Relaxed point defects in SrHfO3 (Pnma)

Each is one defect in a periodic cell, named by the atoms that it adds and removes. Nearby atoms may have rearranged, and its site needn't be the most stable one. Unless it was free, the lattice is the bulk crystal's, which may come from another functional.

One interstitial Co atom (CoHf16O48Sr16, net moment 1 μB), relaxed in r2SCAN with the lattice free:
81
Lattice="0.0109 -0.0087 -11.583 -5.8002 8.2023 -5.7798 -0.0069 16.4084 0.0123" pbc="T T T"
O -5.627 14.35 -16.977
O -5.741 22.542 -16.978
Hf -2.879 4.094 -14.462
Sr -5.665 10.236 -14.496
Hf -2.894 12.29 -14.456
Sr -5.669 18.466 -14.485
Hf -2.879 8.18 -14.433
Hf -2.907 16.424 -14.432
O -2.933 10.225 -14.05
O -2.956 18.456 -14.047
O -4.531 12.583 -13.19
O -4.533 16.127 -13.192
O -4.516 20.788 -13.191
O -4.465 7.87 -13.145
O -1.602 16.096 -12.868
O -1.613 4.368 -12.824
O -1.593 7.849 -12.843
O -1.643 12.579 -12.809
Sr -3.052 6.093 -11.626
Hf -5.757 8.209 -11.576
Hf -0.005 8.209 -11.58
Hf -5.783 12.307 -11.565
Hf -0.002 12.294 -11.575
Sr -3.032 14.325 -11.615
Hf -5.779 16.398 -11.57
Hf -0.029 16.383 -11.569
Sr -2.757 10.28 -11.526
Sr -2.732 18.502 -11.525
O -5.686 14.354 -11.167
O -5.703 22.574 -11.166
O -4.183 8.518 -10.273
O -4.137 12.025 -10.324
O -4.189 16.742 -10.301
O -4.16 20.218 -10.311
O -1.252 3.824 -9.963
O -1.253 8.472 -9.957
O -1.318 16.733 -10.002
O -1.252 12.025 -9.937
O -2.825 6.145 -9.102
O -2.85 14.375 -9.085
Hf -2.892 4.097 -8.698
Sr -0.107 6.132 -8.661
Hf -2.878 8.169 -8.721
Sr -5.646 10.257 -8.706
Hf -2.902 12.309 -8.671
Hf -2.902 16.421 -8.712
Sr -5.666 18.455 -8.711
Sr -0.118 14.363 -8.647
O -2.921 10.24 -8.346
O -2.983 18.473 -8.295
O -4.591 12.531 -7.495
O -4.505 16.167 -7.394
O -4.534 20.803 -7.403
O -4.46 7.947 -7.349
O -1.629 4.386 -7.051
O -1.608 7.86 -7.075
O -1.567 12.729 -7.124
O -1.54 16.202 -7.147
O -0.043 2.057 -6.165
O -0.111 10.247 -6.179
Sr -2.858 9.773 -5.868
Sr -3.045 6.095 -5.802
Hf -5.753 12.311 -5.791
Hf -0.024 12.297 -5.783
Sr -2.744 18.508 -5.76
Sr -2.978 14.802 -5.722
Co -2.691 12.27 -5.592
O -4.185 16.749 -4.495
O -4.161 20.224 -4.512
O -4.261 8.394 -4.406
O -4.233 11.89 -4.428
O -1.259 3.8 -4.159
O -1.297 8.458 -4.178
O -1.332 16.652 -4.213
O -1.212 12.097 -4.073
O -2.794 6.136 -3.266
O -2.882 14.376 -3.195
Sr -0.125 6.16 -2.857
Sr -0.156 14.348 -2.86
O -0.05 2.035 -0.393
O -0.113 10.256 -0.393
